Relaxed structures from a DFT study of ClF adsorbed on hydroxylated α-Al2O3(0001), with 15.3 bridging OH per nm²

They can include metastable forms and reference structures, such as a clean host or a free molecule. Learned potentials proposed many of the starting structures, and made any amorphous part.

The free adsorbate (ClF), relaxed in r2SCAN+rVV10:
2
ClF
F 0.814 -0.006 -0.067
Cl -0.814 0.006 0.067

A slab (Al49ClFH21O84), relaxed in r2SCAN+rVV10 with the first 35 atoms held:
156
Lattice="12.5758 0 0 -6.2879 10.891 0 0 0 24" pbc="T T F"
Al 0.001 0 5
Al 8.085 1.556 5
Al 3.594 3.112 5
Al -0.897 4.668 5
Al 7.187 6.224 5
Al 2.696 7.78 5
Al -1.796 9.335 5
O 11.002 0.59 5.137
O 1.299 1.069 5.137
O 3.871 1.453 5.137
O 6.511 2.146 5.137
O 9.383 2.625 5.137
O -0.621 3.009 5.137
O 2.019 3.702 5.137
O 4.892 4.181 5.137
O 7.464 4.565 5.137
O -2.472 5.258 5.137
O 0.401 5.737 5.137
O 2.972 6.121 5.137
O 5.612 6.814 5.137
O -4.091 7.293 5.137
O -1.519 7.677 5.137
O 1.121 8.369 5.137
O 3.994 8.848 5.137
O 6.565 9.233 5.137
O -3.37 9.925 5.137
O -0.498 10.404 5.137
O 2.074 10.789 5.137
Al 5.391 1.038 6.002
Al 0.899 2.594 6.002
Al 8.984 4.149 6.002
Al 4.492 5.705 6.002
Al 0.001 7.261 6.002
Al -4.49 8.817 6.002
Al 3.594 10.373 6.002
Al 2.695 0.521 6.279
Al 10.78 2.075 6.28
Al 6.289 3.631 6.28
Al 1.797 5.187 6.282
Al -2.694 6.741 6.281
Al 5.389 8.298 6.281
Al 0.9 9.854 6.28
O 4.274 0.066 7.278
O 6.791 0.559 7.274
O 9.601 0.931 7.277
O -0.215 1.623 7.279
O 2.297 2.116 7.277
O 5.109 2.49 7.275
O 7.871 3.175 7.28
O 10.382 3.672 7.277
O 0.614 4.047 7.278
O 3.378 4.734 7.279
O 5.89 5.226 7.277
O 8.698 5.602 7.28
O -1.117 6.292 7.284
O 1.397 6.783 7.278
O 4.208 7.156 7.28
O 6.97 7.844 7.282
O -3.094 8.339 7.281
O -0.286 8.711 7.279
O 2.48 9.399 7.28
O 4.996 9.891 7.279
O -4.777 10.266 7.279
Al 0.001 0.002 8.148
Al 7.184 6.22 8.15
Al -1.797 9.338 8.143
Al 8.092 1.551 8.15
Al 3.596 3.114 8.152
Al -0.897 4.667 8.155
Al 2.696 7.776 8.153
Al 5.396 1.042 8.604
Al 0.896 2.6 8.614
Al 8.982 4.144 8.612
Al 4.485 5.704 8.614
Al -0.007 7.264 8.614
Al -4.497 8.815 8.607
Al 3.596 10.367 8.613
O 3.877 1.692 9.445
O 8.365 0.117 9.46
O 11.195 0.47 9.46
O 1.116 0.957 9.46
O 6.702 2.027 9.463
O 9.205 2.515 9.465
O -0.623 3.238 9.461
O 2.203 3.597 9.464
O 4.706 4.076 9.467
O 7.458 4.778 9.461
O -2.294 5.148 9.467
O 0.205 5.638 9.47
O 2.965 6.345 9.463
O 5.793 6.696 9.471
O 8.288 7.187 9.475
O -1.535 7.909 9.472
O 1.301 8.259 9.467
O 3.811 8.741 9.472
O 6.572 9.44 9.482
O -3.198 9.826 9.472
O -0.677 10.298 9.45
Al 2.72 0.57 10.367
Al 10.796 2.07 10.387
Al 6.288 3.606 10.39
Al 1.791 5.189 10.394
Al -2.708 6.744 10.38
Al 5.39 8.285 10.409
Al 0.906 9.853 10.388
Al 12.564 0.004 10.714
Al 8.078 1.567 10.722
Al 3.572 3.147 10.734
Al -0.93 4.702 10.731
Al 7.145 6.197 10.718
Al 2.67 7.799 10.726
Al -1.799 9.379 10.702
O 4.083 0.006 11.582
O 6.942 0.441 11.6
H 4.822 0.634 11.641
O 9.621 1.09 11.56
O -0.405 1.528 11.602
O 2.425 2.014 11.567
H 0.354 2.135 11.646
O 5.11 2.635 11.558
O 7.668 3.083 11.625
O -2.042 3.554 11.613
H 8.425 3.692 11.648
O 0.61 4.228 11.569
O 3.163 4.662 11.63
O 6.024 5.072 11.601
O 8.704 5.783 11.558
O -1.354 6.241 11.62
O 1.534 6.676 11.603
O 4.204 7.319 11.573
O -3.023 8.304 11.603
O -0.29 8.88 11.57
O 2.27 9.321 11.625
H -4.281 9.62 11.636
O 5.173 9.767 11.616
O -4.729 10.486 11.624
H 3.91 5.283 11.66
H -0.599 6.853 11.656
O 6.715 7.675 11.674
H 3.018 9.94 11.65
H 7.538 8.145 11.825
H 7.309 0.169 12.445
H 2.636 1.692 12.448
H -1.656 3.272 12.446
H 1.895 6.404 12.45
H 9.805 1.305 12.474
H 5.279 2.84 12.477
H 0.799 4.427 12.485
H 6.379 4.812 12.453
H 8.91 5.919 12.482
H 4.381 7.561 12.482
H -2.699 8.072 12.479
H -0.132 9.143 12.477
H 5.523 9.565 12.489
Cl -4.784 10.703 13.807
F -4.837 10.827 15.518
